Relaxed structures from a DFT study of the gas-phase abstraction Rh(Me-amd)(CO)2 + H → Rh(CH3NC(CH3)NCH2)(CO)2 + H2; Me-amd: N,N'-dimethylacetamidinate

They can include metastable forms and fragments. Learned potentials proposed many of the starting structures.

A free molecule (6 C, 8 H, 2 N, 2 O and 1 Rh atoms, doublet), relaxed in ωB97X-D3(BJ):
19
pbc="F F F"
Rh 0.649 0.033 -1.557
C 2.101 0.198 0.022
H 1.98 1.302 -0.009
H 3.135 -0.125 -0.147
N 1.478 -0.431 1.078
C 0.16 -0.203 1.21
C -0.458 -0.395 2.567
H 0.308 -0.74 3.271
H -1.276 -1.131 2.531
H -0.88 0.554 2.934
N -0.534 0.119 0.137
C -1.981 0.253 0.214
H -2.343 0.79 -0.671
H -2.297 0.818 1.105
H -2.472 -0.736 0.239
C -0.758 -0.023 -2.827
O -1.601 -0.057 -3.595
C 1.977 -0.078 -2.864
O 2.812 -0.15 -3.64

The reactants' complex (6 C, 10 H, 2 N, 2 O and 1 Rh atoms, doublet), relaxed in ωB97X-D3(BJ):
21
pbc="F F F"
Rh 0.233 -0.37 -1.585
C 2.282 0.541 0.756
H 2.537 0.245 1.787
H 2.118 1.635 0.74
H 3.156 0.323 0.126
N 1.144 -0.197 0.259
C -0.028 -0.231 0.885
C -0.273 0.287 2.271
H -1.149 -0.191 2.728
H -0.459 1.374 2.226
H 0.601 0.12 2.914
N -0.964 -0.697 0.064
C -2.38 -0.578 0.324
H -2.649 -1.006 1.305
H -2.934 -1.141 -0.441
H -2.731 0.469 0.294
C 1.719 -0.149 -2.745
O 2.621 0.084 -3.404
C -0.967 -0.782 -2.995
O -1.747 -0.948 -3.811
H -0.131 1.212 -1.698
